Relaxed point defects in HfNI (R-3m)

Each is one defect in a periodic cell, named by the atoms that it adds and removes. Nearby atoms may have rearranged, and its site needn't be the most stable one. Unless it was free, the lattice is the bulk crystal's, which may come from another functional.

I in place of one Hf atom (Hf15I17N16, charge -5), relaxed in r2SCAN+rVV10:
48
Lattice="1.8439 -9.5813 0 -9.2196 -3.1938 0 0 -4.2584 -10.5071" pbc="T T T"
I -7.303 -8.656 -10.12
I -3.783 -14.908 -8.761
I -1.936 -11.677 -8.801
I -0.075 -8.447 -8.75
I -7.416 -14.806 -8.661
I -5.609 -11.62 -8.67
I -3.824 -8.503 -8.687
I -1.942 -5.34 -8.671
I -8.051 -8.118 -7.218
Hf -5.514 -13.714 -6.452
Hf -3.685 -10.645 -6.479
Hf -0.046 -10.586 -6.497
Hf -1.93 -7.517 -6.466
Hf -3.714 -4.229 -6.514
Hf -7.402 -10.66 -6.382
Hf -5.521 -7.431 -6.399
N -7.412 -12.747 -6.072
N -3.678 -12.721 -6.107
N -0.298 -12.57 -6.138
N -1.91 -9.588 -6.103
N -3.717 -6.373 -6.09
N -5.442 -9.646 -6.049
N -0.114 -7.002 -5.903
N -6.888 -5.977 -5.91
N -0.031 -10.558 -4.37
N -3.687 -4.267 -4.385
N -5.581 -13.632 -4.302
N -3.63 -10.663 -4.33
N -7.334 -10.58 -4.275
N -5.548 -7.544 -4.293
N -2.009 -7.489 -4.268
N -0.033 -4.3 -4.296
Hf -1.822 -3.204 -4.136
Hf -3.681 -12.765 -3.986
Hf -7.41 -12.715 -3.966
Hf -5.499 -9.6 -3.96
Hf -1.856 -9.57 -3.968
Hf -7.428 -6.399 -4.033
Hf -3.734 -6.381 -4
Hf -0.046 -6.372 -3.996
I -5.49 -5.371 -1.98
I -0.121 -2.152 -1.965
I -5.528 -11.581 -1.819
I -7.407 -8.469 -1.661
I -3.705 -8.508 -1.671
I -0.009 -8.493 -1.722
I -1.884 -5.321 -1.725
I -3.703 -2.138 -1.749

I in place of one Hf atom (Hf15I17N16, charge -2, atomic moments summing to 0.8 μB), loosely relaxed in r2SCAN+rVV10:
48
Lattice="1.8439 -9.5813 0 -9.2196 -3.1938 0 0 -4.2584 -10.5071" pbc="T T T"
I -7.397 -14.864 -9.157
I -3.703 -14.929 -8.756
I -1.888 -11.726 -8.753
I -0.003 -8.559 -8.768
I -1.942 -5.401 -8.759
I -5.528 -11.769 -8.704
I -7.292 -8.601 -8.747
I -3.667 -8.566 -8.73
I -0.002 -3.627 -6.613
Hf -5.53 -13.834 -6.481
Hf -7.363 -10.674 -6.537
Hf -3.662 -10.673 -6.509
Hf -0.054 -10.615 -6.49
Hf -5.41 -7.513 -6.507
Hf -1.805 -7.465 -6.542
Hf -3.831 -4.313 -6.506
N -7.392 -12.774 -6.137
N -3.756 -12.766 -6.103
N -5.469 -9.653 -6.108
N -1.852 -9.571 -6.117
N 0.023 -6.665 -6.113
N -3.651 -6.441 -6.105
N -0.512 -12.588 -6.025
N -6.88 -6.203 -6.006
N 0.012 -4.15 -4.481
N -3.632 -10.668 -4.369
N -7.325 -10.649 -4.377
N 0.003 -10.603 -4.362
N -1.848 -7.464 -4.368
N -5.569 -13.804 -4.344
N -5.454 -7.56 -4.328
N -3.806 -4.345 -4.34
Hf 0.019 -6.416 -4.119
Hf -7.385 -12.761 -4.011
Hf -3.714 -12.785 -3.978
Hf -5.494 -9.631 -4.001
Hf -1.841 -9.562 -3.993
Hf -7.263 -6.363 -3.993
Hf -3.678 -6.438 -3.991
Hf -1.972 -3.155 -4.008
I -7.417 -8.532 -1.851
I -1.828 -5.31 -1.87
I -5.523 -11.717 -1.79
I 0.011 -8.505 -1.816
I -5.53 -5.355 -1.761
I -3.685 -2.149 -1.794
I -0.008 -2.114 -1.802
I -3.67 -8.531 -1.737

I in place of one Hf atom (Hf15I17N16, charge -4, atomic moments summing to 0.7 μB), relaxed in r2SCAN+rVV10:
48
Lattice="1.8439 -9.5813 0 -9.2196 -3.1938 0 0 -4.2584 -10.5071" pbc="T T T"
I -7.378 -14.712 -10.008
I -3.755 -14.953 -8.75
I -5.524 -11.818 -8.671
I -1.847 -11.766 -8.745
I -7.294 -8.623 -8.7
I -3.669 -8.612 -8.716
I 0.005 -8.621 -8.718
I -1.942 -5.432 -8.722
I -0.029 -2.979 -7.316
Hf -7.369 -10.668 -6.489
Hf -3.642 -10.701 -6.472
Hf -5.424 -7.521 -6.459
Hf -1.81 -7.478 -6.507
Hf -5.518 -13.852 -6.401
Hf -0.054 -10.638 -6.397
Hf -3.813 -4.331 -6.442
N -3.726 -12.788 -6.07
N -7.385 -12.732 -6.075
N -5.445 -9.693 -6.097
N -1.866 -9.572 -6.091
N 0.008 -6.676 -6.106
N -3.66 -6.477 -6.086
N -0.599 -12.564 -5.926
N -6.824 -6.191 -5.941
N -5.591 -13.81 -4.293
N -3.608 -10.699 -4.347
N -7.331 -10.602 -4.349
N 0.036 -10.603 -4.305
N -5.446 -7.618 -4.302
N -1.862 -7.462 -4.344
N -3.804 -4.425 -4.289
N -0.027 -4.187 -4.322
Hf -0.003 -6.317 -4.124
Hf -3.684 -12.834 -3.957
Hf -7.385 -12.731 -3.982
Hf -5.479 -9.658 -3.997
Hf -1.833 -9.575 -3.977
Hf -3.697 -6.482 -3.96
Hf -7.372 -6.409 -4.028
Hf -1.869 -3.224 -4.01
I -7.388 -8.463 -1.915
I -0.062 -8.519 -1.886
I -5.449 -11.762 -1.847
I -1.847 -5.346 -1.75
I -3.664 -2.177 -1.772
I -3.672 -8.57 -1.684
I -5.551 -5.391 -1.725
I -0.014 -2.097 -1.69

Hf in place of one N atom (Hf17I16N15, charge +1), loosely relaxed in r2SCAN+rVV10:
48
Lattice="1.8439 -9.5813 0 -9.2196 -3.1938 0 0 -4.2584 -10.5071" pbc="T T T"
I -7.379 -14.936 -8.713
I -3.716 -14.911 -8.734
I -5.511 -11.709 -8.739
I -1.831 -11.727 -8.706
I -7.383 -8.509 -8.703
I -3.694 -8.512 -8.743
I -0.004 -8.501 -8.729
I -1.854 -5.323 -8.695
Hf -5.543 -13.816 -6.562
Hf -3.665 -10.655 -6.572
Hf -7.34 -10.638 -6.56
Hf -5.521 -7.484 -6.559
Hf -1.868 -7.448 -6.558
Hf -0.007 -4.248 -6.552
Hf 0.014 -10.617 -6.546
Hf -3.709 -4.29 -6.542
N -7.372 -12.756 -6.178
N -3.691 -12.786 -6.175
N -5.506 -9.597 -6.178
N -1.838 -9.573 -6.179
N -3.708 -6.409 -6.169
N -7.416 -6.408 -6.118
N 0.004 -6.353 -6.121
N -1.814 -3.214 -6.103
N -3.674 -10.649 -4.451
N -5.538 -13.757 -4.432
N -7.295 -10.667 -4.43
N 0.011 -10.547 -4.421
N -5.47 -7.513 -4.425
N -1.91 -7.476 -4.43
N -3.763 -4.314 -4.417
Hf -3.695 -12.751 -4.053
Hf -5.499 -9.6 -4.059
Hf -1.867 -9.581 -4.054
Hf 0.007 -6.672 -4.094
Hf -7.111 -6.235 -4.101
Hf -2.129 -3.027 -4.086
Hf -7.361 -12.76 -4.042
Hf -3.692 -6.41 -4.037
Hf 0.002 -4.234 -2.419
I -5.479 -11.704 -1.846
I -3.672 -8.564 -1.848
I -0.022 -8.496 -1.806
I -5.557 -5.315 -1.796
I -3.694 -2.112 -1.784
I -7.115 -8.692 -1.411
I -2.119 -5.496 -1.446
I -0.004 -1.781 -1.414

Hf in place of one N atom (Hf17I16N15, charge +3, atomic moments summing to 1.4 μB), relaxed in r2SCAN+rVV10:
48
Lattice="1.8439 -9.5813 0 -9.2196 -3.1938 0 0 -4.2584 -10.5071" pbc="T T T"
I -7.372 -14.889 -8.812
I -5.504 -11.709 -8.757
I -7.325 -8.517 -8.756
I 0.008 -8.491 -8.758
I -1.884 -5.345 -8.773
I -3.714 -14.936 -8.708
I -3.705 -8.503 -8.685
I -1.812 -11.775 -8.64
Hf 0.006 -4.249 -6.786
Hf -5.543 -13.834 -6.572
Hf -3.649 -10.66 -6.581
Hf -7.336 -10.615 -6.573
Hf 0.034 -10.616 -6.586
Hf -5.538 -7.473 -6.551
Hf -1.856 -7.43 -6.561
Hf -3.702 -4.302 -6.572
N -3.703 -12.81 -6.159
N -7.361 -12.748 -6.181
N -5.499 -9.596 -6.171
N -1.803 -9.547 -6.168
N -1.736 -3.255 -6.165
N -7.49 -6.448 -6.079
N -3.7 -6.41 -6.14
N 0.009 -6.264 -6.104
N -3.632 -10.664 -4.462
N 0.019 -10.611 -4.451
N -5.542 -13.828 -4.423
N -7.338 -10.641 -4.447
N -5.522 -7.46 -4.427
N -1.843 -7.436 -4.411
N -3.705 -4.268 -4.435
Hf -7.365 -12.746 -4.064
Hf -5.478 -9.607 -4.081
Hf -1.833 -9.581 -4.052
Hf -0.01 -6.526 -4.059
Hf -1.994 -3.1 -4.146
Hf -3.688 -12.77 -4.049
Hf -3.692 -6.393 -4.04
Hf -7.262 -6.295 -4.032
I -5.445 -11.628 -1.862
I -3.697 -8.622 -1.879
I 0.005 -8.493 -1.862
I -5.53 -5.317 -1.861
Hf -0.411 -4.176 -1.943
I -3.557 -2.199 -1.796
I -7.238 -8.559 -1.694
I 0.188 -1.672 -1.384
I -2.256 -5.754 -1.039

Hf in place of one N atom (Hf17I16N15, charge +5), loosely relaxed in r2SCAN+rVV10:
48
Lattice="1.8439 -9.5813 0 -9.2196 -3.1938 0 0 -4.2584 -10.5071" pbc="T T T"
I 0.007 -8.524 -8.882
I -7.375 -14.912 -8.788
I -7.354 -8.528 -8.792
I -1.9 -5.347 -8.771
I -3.731 -14.931 -8.713
I -5.513 -11.706 -8.741
I -1.811 -11.749 -8.689
I -3.683 -8.519 -8.724
Hf -0.013 -4.27 -6.79
Hf -5.543 -13.831 -6.595
Hf -3.631 -10.657 -6.603
Hf -7.313 -10.581 -6.568
Hf -5.562 -7.463 -6.59
Hf -3.707 -4.29 -6.562
Hf 0.033 -10.696 -6.521
Hf -1.888 -7.415 -6.532
N -3.696 -12.805 -6.161
N -7.413 -12.717 -6.207
N -5.484 -9.582 -6.185
N -1.743 -9.539 -6.183
N -3.734 -6.409 -6.15
N -7.517 -6.458 -6.101
N 0.001 -6.314 -6.132
N -1.736 -3.294 -6.071
N -3.621 -10.642 -4.479
N -5.564 -13.837 -4.449
N 0.034 -10.685 -4.412
N -7.349 -10.594 -4.448
N -5.577 -7.452 -4.438
N -1.852 -7.411 -4.416
N -3.692 -4.267 -4.411
Hf -3.69 -12.761 -4.052
Hf -7.368 -12.717 -4.113
Hf -5.454 -9.598 -4.108
Hf -1.827 -9.584 -4.05
Hf -0.002 -6.489 -4.07
Hf -3.749 -6.41 -4.07
Hf -7.307 -6.324 -4.063
Hf -1.961 -3.161 -4.03
I -5.468 -11.673 -1.876
I -3.669 -8.582 -1.863
I -0.005 -8.474 -1.876
I -5.581 -5.314 -1.846
I -3.67 -2.126 -1.808
I -7.098 -8.669 -1.631
I 0.052 -1.684 -1.597
I -2.211 -5.574 -1.54
Hf -0.068 -4.206 -1.04

Hf in place of one N atom (Hf17I16N15, charge +7), loosely relaxed in r2SCAN+rVV10:
48
Lattice="1.8439 -9.5813 0 -9.2196 -3.1938 0 0 -4.2584 -10.5071" pbc="T T T"
I -7.258 -8.606 -9.091
I -7.403 -14.719 -9.019
I -1.974 -5.394 -8.837
I -5.56 -11.71 -8.67
I -3.689 -8.502 -8.665
I -3.74 -14.939 -8.58
I -1.798 -11.747 -8.613
I -0.006 -8.452 -8.583
Hf 0.142 -4.189 -7.587
Hf -3.717 -10.63 -6.581
Hf -5.534 -13.831 -6.527
Hf -7.376 -10.647 -6.479
Hf -0.03 -10.641 -6.474
Hf -5.527 -7.46 -6.487
Hf -1.848 -7.444 -6.51
Hf -3.699 -4.249 -6.477
N -7.387 -12.894 -6.119
N -3.722 -12.739 -6.138
N -1.899 -9.573 -6.13
N -5.651 -9.521 -6.11
N -3.607 -6.342 -6.104
N -7.675 -6.624 -5.937
N 0.07 -6.04 -5.883
N -1.517 -3.376 -5.828
Hf 0.026 -4.3 -4.86
N -5.444 -13.845 -4.406
N -7.374 -10.845 -4.386
N -3.778 -10.598 -4.426
N -0.143 -10.571 -4.357
N -1.805 -7.536 -4.389
N -5.385 -7.361 -4.392
N -3.816 -4.173 -4.362
Hf -7.347 -12.904 -4.017
Hf -3.767 -12.661 -4.025
Hf -5.532 -9.586 -3.99
Hf -1.994 -9.579 -4.014
Hf -3.578 -6.362 -4.004
Hf 0.036 -7.028 -3.665
Hf -6.824 -6.112 -3.665
Hf -2.344 -2.904 -3.69
I -7.443 -8.48 -2.069
I -1.711 -5.265 -2.025
I 0.014 -2.26 -2.019
I -5.592 -11.713 -1.805
I -3.718 -8.472 -1.781
I -5.357 -5.269 -1.561
I -3.824 -2.048 -1.561
I 0.005 -8.656 -1.506

Hf in place of one N atom (Hf17I16N15, charge -1, atomic moments summing to 1.6 μB), loosely relaxed in r2SCAN+rVV10:
48
Lattice="1.8439 -9.5813 0 -9.2196 -3.1938 0 0 -4.2584 -10.5071" pbc="T T T"
I -3.685 -14.892 -8.789
I -5.534 -11.71 -8.763
I -1.843 -11.713 -8.763
I -3.693 -8.501 -8.764
I -7.401 -8.514 -8.67
I -0.018 -8.524 -8.742
I -1.84 -5.323 -8.682
I -7.377 -14.973 -8.642
Hf -5.522 -13.817 -6.58
Hf -7.364 -10.672 -6.553
Hf -3.704 -10.632 -6.569
Hf -5.489 -7.456 -6.57
Hf -1.849 -7.447 -6.569
Hf -3.695 -4.261 -6.55
Hf -0.011 -10.638 -6.538
N -7.39 -12.818 -6.178
N -3.676 -12.731 -6.191
N -5.561 -9.576 -6.17
N -1.88 -9.594 -6.183
N -3.655 -6.365 -6.18
N -7.267 -6.345 -6.165
N 0.012 -6.449 -6.124
Hf 0.05 -4.24 -6.099
N -1.897 -3.179 -6.085
N -5.49 -13.7 -4.45
N -7.287 -10.772 -4.421
N -3.738 -10.608 -4.44
N -0.062 -10.541 -4.411
N -5.353 -7.487 -4.438
N -1.918 -7.522 -4.438
N -3.805 -4.271 -4.418
Hf -3.709 -12.7 -4.051
Hf -5.568 -9.561 -4.057
Hf 0.017 -6.776 -4.08
Hf -6.966 -6.166 -4.119
Hf -2.141 -3.034 -4.054
Hf -7.362 -12.847 -4.049
Hf -1.915 -9.582 -4.045
Hf -3.624 -6.372 -4.04
Hf 0.216 -4.251 -2.861
I -5.539 -11.738 -1.821
I -3.699 -8.509 -1.82
I -0.051 -8.531 -1.761
I -3.77 -2.09 -1.774
I -5.562 -5.328 -1.742
I -1.997 -5.337 -1.534
I -0.159 -1.938 -1.467
I -7.232 -8.74 -1.324

Hf in place of one N atom (Hf17I16N15, charge -3, atomic moments summing to 1.7 μB), loosely relaxed in r2SCAN+rVV10:
48
Lattice="1.8439 -9.5813 0 -9.2196 -3.1938 0 0 -4.2584 -10.5071" pbc="T T T"
I -3.684 -14.896 -8.765
I -5.544 -11.693 -8.763
I -3.717 -8.512 -8.754
I -7.377 -14.952 -8.681
I -1.836 -11.732 -8.74
I 0 -8.53 -8.747
I -1.834 -5.309 -8.674
I -7.405 -8.508 -8.648
Hf -5.521 -13.828 -6.556
Hf -3.707 -10.635 -6.551
Hf -1.846 -7.462 -6.552
Hf -7.358 -10.68 -6.536
Hf -0.019 -10.656 -6.522
Hf -5.495 -7.454 -6.533
Hf -3.686 -4.238 -6.519
N -7.369 -12.826 -6.182
N -3.704 -12.727 -6.21
N -5.566 -9.564 -6.172
N -1.895 -9.589 -6.211
N -3.649 -6.374 -6.179
N 0.016 -6.505 -6.146
N -7.266 -6.337 -6.148
Hf 0.028 -4.262 -6.076
N -1.863 -3.179 -6.134
N -5.448 -13.715 -4.433
N -7.271 -10.782 -4.419
N -3.802 -10.574 -4.433
N -0.003 -10.471 -4.409
N -1.903 -7.574 -4.43
N -5.363 -7.474 -4.416
N -3.838 -4.344 -4.405
Hf -3.656 -12.669 -4.075
Hf -1.917 -9.653 -4.074
Hf 0.008 -6.779 -4.084
Hf -7.024 -6.184 -4.087
Hf -2.259 -2.953 -4.089
Hf -7.334 -12.856 -4.041
Hf -5.6 -9.543 -4.034
Hf -3.599 -6.383 -4.041
Hf -0.036 -4.221 -3.071
I -5.495 -11.711 -1.806
I -3.683 -8.529 -1.807
I 0 -8.539 -1.753
I -5.51 -5.307 -1.742
I -3.744 -2.102 -1.733
I -7.246 -8.6 -1.489
I -1.991 -5.407 -1.45
I 0.011 -1.955 -1.417

Hf in place of one N atom (Hf17I16N15, charge +2, atomic moments summing to 0.7 μB), relaxed in r2SCAN+rVV10:
48
Lattice="1.8439 -9.5813 0 -9.2196 -3.1938 0 0 -4.2584 -10.5071" pbc="T T T"
I -7.381 -14.906 -8.77
I -5.51 -11.71 -8.76
I -3.714 -14.932 -8.715
I -1.818 -11.758 -8.66
I -7.351 -8.507 -8.74
I -3.7 -8.499 -8.71
I 0.012 -8.495 -8.732
I -1.873 -5.338 -8.743
Hf -0.003 -4.246 -6.687
Hf -5.545 -13.84 -6.559
Hf -3.657 -10.66 -6.571
Hf -7.327 -10.626 -6.581
Hf 0.025 -10.609 -6.567
Hf -5.528 -7.481 -6.558
Hf -1.852 -7.434 -6.559
Hf -3.712 -4.298 -6.561
N -7.354 -12.756 -6.182
N -3.716 -12.803 -6.164
N -5.499 -9.592 -6.178
N -1.826 -9.553 -6.171
N -3.697 -6.408 -6.153
N -7.457 -6.444 -6.088
N 0.02 -6.302 -6.123
N -1.773 -3.239 -6.13
N -7.308 -10.656 -4.453
N -3.659 -10.656 -4.453
N -5.545 -13.826 -4.417
N 0.03 -10.541 -4.436
N -5.491 -7.48 -4.432
N -1.855 -7.445 -4.418
N -3.761 -4.305 -4.425
Hf -7.352 -12.748 -4.059
Hf -5.486 -9.601 -4.065
Hf -1.847 -9.566 -4.055
Hf 0.034 -6.565 -4.083
Hf -2.163 -3.016 -4.13
Hf -3.714 -12.77 -4.049
Hf -3.681 -6.404 -4.042
Hf -7.207 -6.324 -4.041
Hf -0.291 -4.217 -2.208
I -3.675 -8.59 -1.867
I -5.462 -11.663 -1.846
I 0.011 -8.499 -1.844
I -5.52 -5.316 -1.836
I -3.629 -2.147 -1.784
I -7.166 -8.6 -1.614
I 0.139 -1.745 -1.405
I -2.166 -5.656 -1.114

Hf in place of one N atom (Hf17I16N15, charge +4, atomic moments summing to 0.7 μB), relaxed in r2SCAN+rVV10:
48
Lattice="1.8439 -9.5813 0 -9.2196 -3.1938 0 0 -4.2584 -10.5071" pbc="T T T"
I -7.374 -14.889 -8.828
I -5.508 -11.717 -8.756
I -0.004 -8.482 -8.81
I -1.892 -5.349 -8.77
I -3.719 -14.94 -8.706
I -7.292 -8.526 -8.735
I -3.691 -8.52 -8.704
I -1.812 -11.779 -8.646
Hf -0.004 -4.251 -6.813
Hf -5.549 -13.845 -6.583
Hf -3.641 -10.669 -6.592
Hf -7.332 -10.612 -6.588
Hf 0.033 -10.631 -6.601
Hf -5.537 -7.476 -6.568
Hf -1.849 -7.425 -6.569
Hf -3.704 -4.311 -6.585
N -3.708 -12.825 -6.161
N -7.37 -12.745 -6.19
N -5.486 -9.602 -6.174
N -1.789 -9.542 -6.176
N -1.739 -3.259 -6.177
N -7.508 -6.462 -6.08
N -3.699 -6.423 -6.145
N 0.017 -6.261 -6.104
N -3.608 -10.677 -4.464
N -7.352 -10.634 -4.456
N 0.023 -10.633 -4.454
N -5.551 -13.854 -4.421
N -5.537 -7.456 -4.435
N -1.823 -7.421 -4.415
N -3.696 -4.275 -4.438
Hf -2.007 -3.102 -4.151
Hf -3.692 -12.786 -4.065
Hf -7.366 -12.746 -4.085
Hf -5.473 -9.61 -4.1
Hf -1.823 -9.574 -4.073
Hf 0.011 -6.499 -4.057
Hf -3.7 -6.407 -4.052
Hf -7.278 -6.329 -4.041
I -5.428 -11.595 -1.888
I -3.721 -8.65 -1.892
I 0.022 -8.521 -1.896
I -5.513 -5.328 -1.876
I -7.398 -8.5 -1.738
Hf -0.58 -3.943 -1.669
I -3.44 -2.271 -1.705
I -8.924 -4.741 -1.201
I -2.208 -5.874 -1.106

Hf in place of one N atom (Hf17I16N15, charge +6, atomic moments summing to 0.8 μB), loosely relaxed in r2SCAN+rVV10:
48
Lattice="1.8439 -9.5813 0 -9.2196 -3.1938 0 0 -4.2584 -10.5071" pbc="T T T"
I -7.185 -8.652 -9.179
I -7.411 -14.807 -8.868
I -1.94 -5.355 -8.797
I -5.548 -11.732 -8.685
I -3.676 -8.506 -8.68
I -3.742 -14.954 -8.571
I -1.798 -11.746 -8.619
I 0.011 -8.456 -8.58
Hf -8.897 -7.601 -7.479
Hf -3.711 -10.637 -6.571
Hf -5.562 -13.84 -6.534
Hf -7.342 -10.665 -6.488
Hf -0.043 -10.639 -6.461
Hf -5.487 -7.475 -6.493
Hf -1.852 -7.426 -6.517
Hf -3.709 -4.231 -6.463
N -7.405 -12.877 -6.114
N -3.743 -12.743 -6.138
N -1.907 -9.551 -6.131
N -5.613 -9.544 -6.131
N -3.61 -6.326 -6.108
N -7.643 -6.644 -5.941
N 0.105 -5.988 -5.887
N -1.632 -3.31 -5.797
Hf -0.128 -4.157 -4.793
N -5.483 -13.841 -4.418
N -7.335 -10.82 -4.401
N -3.756 -10.609 -4.41
N -1.8 -7.496 -4.402
N -5.356 -7.417 -4.412
N -0.163 -10.538 -4.341
N -3.854 -4.176 -4.348
Hf -7.366 -12.882 -4.011
Hf -3.802 -12.682 -4.014
Hf -5.52 -9.588 -3.994
Hf -1.99 -9.536 -4.005
Hf -3.593 -6.357 -4
Hf 0.071 -6.935 -3.757
Hf -6.88 -6.178 -3.808
Hf -2.429 -2.858 -3.641
I -1.705 -5.263 -2.052
I 0.013 -2.302 -2.085
I -7.396 -8.499 -2.016
I -5.595 -11.718 -1.792
I -3.712 -8.471 -1.766
I 0.024 -8.634 -1.58
I -5.372 -5.296 -1.644
I -3.854 -2.036 -1.481

Hf in place of one N atom (Hf17I16N15, charge -2, atomic moments summing to 2.4 μB), relaxed in r2SCAN+rVV10:
48
Lattice="1.8439 -9.5813 0 -9.2196 -3.1938 0 0 -4.2584 -10.5071" pbc="T T T"
I -3.69 -14.897 -8.767
I -5.546 -11.705 -8.755
I -1.848 -11.721 -8.762
I -3.706 -8.509 -8.75
I -7.38 -14.953 -8.663
I -0.001 -8.535 -8.743
I -1.828 -5.311 -8.659
I -7.397 -8.506 -8.639
Hf -5.528 -13.83 -6.561
Hf -3.711 -10.632 -6.56
Hf -0.013 -10.631 -6.55
Hf -1.845 -7.453 -6.558
Hf -3.706 -4.255 -6.55
Hf -7.354 -10.677 -6.536
Hf -5.493 -7.458 -6.537
N -7.376 -12.826 -6.176
N -3.696 -12.728 -6.191
N -5.551 -9.573 -6.159
N -1.89 -9.596 -6.191
N -3.651 -6.37 -6.177
N -0.079 -12.732 -6.139
N 0.021 -6.485 -6.134
N -7.275 -6.349 -6.143
Hf 0.019 -4.254 -6.109
N -5.484 -13.721 -4.432
N -7.267 -10.782 -4.414
N -3.743 -10.609 -4.433
N -0.054 -10.501 -4.427
N -5.356 -7.481 -4.415
N -1.914 -7.538 -4.429
N -3.838 -4.285 -4.427
Hf -3.713 -12.705 -4.051
Hf -1.914 -9.586 -4.051
Hf 0.025 -6.776 -4.075
Hf -7.01 -6.196 -4.086
Hf -2.2 -2.989 -4.093
Hf -7.362 -12.863 -4.035
Hf -5.569 -9.56 -4.03
Hf -3.609 -6.358 -4.036
Hf 0.007 -4.233 -3.026
I -5.506 -11.705 -1.807
I -0.012 -8.551 -1.761
I -3.68 -8.535 -1.808
I -5.508 -5.297 -1.753
I -3.732 -2.1 -1.762
I -7.233 -8.625 -1.471
I -1.977 -5.41 -1.477
I 0.016 -1.957 -1.427

Hf in place of one N atom (Hf17I16N15, charge -4, atomic moments summing to 1 μB), loosely relaxed in r2SCAN+rVV10:
48
Lattice="1.8439 -9.5813 0 -9.2196 -3.1938 0 0 -4.2584 -10.5071" pbc="T T T"
I -3.69 -14.894 -8.778
I -5.555 -11.69 -8.756
I -7.381 -14.952 -8.673
I -1.841 -11.727 -8.748
I -7.388 -8.502 -8.658
I -3.713 -8.504 -8.75
I 0.003 -8.528 -8.732
I -1.858 -5.324 -8.705
Hf -5.523 -13.819 -6.545
Hf -7.386 -10.674 -6.507
Hf -0.019 -10.654 -6.505
Hf -3.71 -10.622 -6.541
Hf -1.815 -7.458 -6.525
Hf -5.489 -7.443 -6.522
Hf -3.695 -4.236 -6.524
N -7.364 -12.828 -6.19
N -3.713 -12.714 -6.214
N -5.56 -9.55 -6.174
N -1.887 -9.597 -6.216
N -3.646 -6.369 -6.186
N -7.25 -6.317 -6.152
N -1.878 -3.195 -6.152
N 0.014 -6.421 -6.144
Hf 0.025 -4.25 -6.068
N -5.467 -13.695 -4.426
N -7.209 -10.75 -4.4
N -3.778 -10.56 -4.429
N 0.006 -10.551 -4.404
N -1.954 -7.555 -4.415
N -5.378 -7.448 -4.412
N -3.87 -4.344 -4.414
Hf -7.369 -12.825 -4.067
Hf -3.665 -12.654 -4.081
Hf -1.865 -9.635 -4.094
Hf 0.014 -6.865 -4.096
Hf -7.047 -6.175 -4.086
Hf -2.257 -2.999 -4.095
Hf -5.574 -9.523 -4.037
Hf -3.615 -6.37 -4.038
Hf -0.04 -4.288 -3.106
I -5.49 -11.715 -1.79
I -3.68 -8.539 -1.798
I 0.002 -8.571 -1.741
I -5.522 -5.312 -1.737
I -3.725 -2.106 -1.74
I -7.249 -8.616 -1.481
I 0.034 -1.996 -1.453
I -1.982 -5.412 -1.434

Hf in place of one I atom (Hf17I15N16, charge +1), loosely relaxed in r2SCAN+rVV10:
48
Lattice="1.8439 -9.5813 0 -9.2196 -3.1938 0 0 -4.2584 -10.5071" pbc="T T T"
I -1.892 -11.815 -8.911
I -3.765 -8.501 -8.903
I -7.449 -14.784 -8.791
I -1.771 -5.423 -8.761
I -3.697 -14.92 -8.731
I -5.608 -11.7 -8.733
Hf -1.038 -9.14 -8.71
I -7.415 -8.535 -8.734
Hf -5.487 -13.824 -6.503
Hf -7.42 -10.67 -6.528
Hf -3.691 -10.643 -6.539
Hf 0.117 -10.644 -6.482
Hf -5.534 -7.443 -6.499
Hf -1.77 -7.357 -6.483
Hf -3.655 -4.275 -6.486
Hf 0.02 -4.236 -6.489
N -1.791 -9.546 -6.397
N -5.519 -9.573 -6.157
N -7.295 -12.773 -6.094
N -3.636 -12.767 -6.14
N -7.376 -6.367 -6.122
N -3.695 -6.386 -6.116
N 0.041 -6.316 -6.08
N -1.832 -3.208 -6.124
N -3.635 -10.614 -4.46
N -5.468 -13.822 -4.386
N -7.357 -10.631 -4.399
N 0.023 -10.592 -4.375
N -5.531 -7.444 -4.401
N -1.79 -7.439 -4.363
N -3.642 -4.273 -4.375
N 0.009 -4.213 -4.361
Hf -1.806 -9.553 -4.07
Hf -3.641 -12.757 -4.005
Hf -7.323 -12.75 -3.979
Hf -5.508 -9.573 -4.035
Hf -7.358 -6.36 -3.981
Hf -3.681 -6.4 -3.999
Hf 0.047 -6.356 -3.966
Hf -1.823 -3.162 -3.984
I -3.639 -8.512 -1.859
I -5.473 -11.681 -1.828
I -7.334 -8.49 -1.801
I 0.038 -8.494 -1.811
I -5.488 -5.311 -1.812
I -3.656 -2.078 -1.844
I 0.047 -2.096 -1.789
I -1.758 -5.287 -1.665

Hf in place of one I atom (Hf17I15N16, charge +3, atomic moments summing to 1.2 μB), relaxed in r2SCAN+rVV10:
48
Lattice="1.8439 -9.5813 0 -9.2196 -3.1938 0 0 -4.2584 -10.5071" pbc="T T T"
Hf -7.648 -10.789 -10.269
I -5.495 -11.781 -8.794
I -7.416 -8.425 -8.781
I -3.713 -14.916 -8.677
I -7.456 -14.835 -8.661
I -1.829 -11.684 -8.677
I -3.62 -8.536 -8.685
I -1.838 -5.408 -8.682
Hf -5.581 -13.873 -6.496
Hf -3.653 -10.631 -6.499
Hf -5.52 -7.463 -6.481
Hf -1.882 -7.455 -6.454
Hf -3.753 -4.288 -6.489
Hf -0.075 -4.29 -6.472
Hf -0.007 -10.711 -6.425
Hf -7.382 -10.631 -6.435
N -3.783 -12.759 -6.123
N -7.433 -12.725 -6.119
N -5.524 -9.598 -6.126
N -1.753 -9.569 -6.111
N -7.42 -6.445 -6.124
N -3.727 -6.41 -6.069
N -0.025 -6.437 -6.123
N -1.917 -3.275 -6.06
N -5.604 -13.888 -4.369
N -3.654 -10.627 -4.4
N -1.886 -7.459 -4.362
N 0.038 -10.724 -4.325
N -7.385 -10.597 -4.342
N -5.586 -7.47 -4.348
N -3.814 -4.293 -4.349
N -0.031 -4.285 -4.34
Hf -7.398 -12.76 -3.977
Hf -3.75 -12.763 -4.002
Hf -5.505 -9.593 -3.99
Hf -1.834 -9.598 -3.951
Hf -7.423 -6.417 -4.038
Hf -3.732 -6.417 -3.952
Hf -0.061 -6.415 -3.968
Hf -1.929 -3.263 -3.948
I -5.564 -11.733 -1.822
I -3.721 -8.54 -1.787
I -0.035 -8.536 -1.801
I -1.916 -5.348 -1.78
I -3.758 -2.174 -1.793
I -7.422 -8.647 -1.627
I -5.618 -5.371 -1.602
I -0.141 -2.117 -1.642
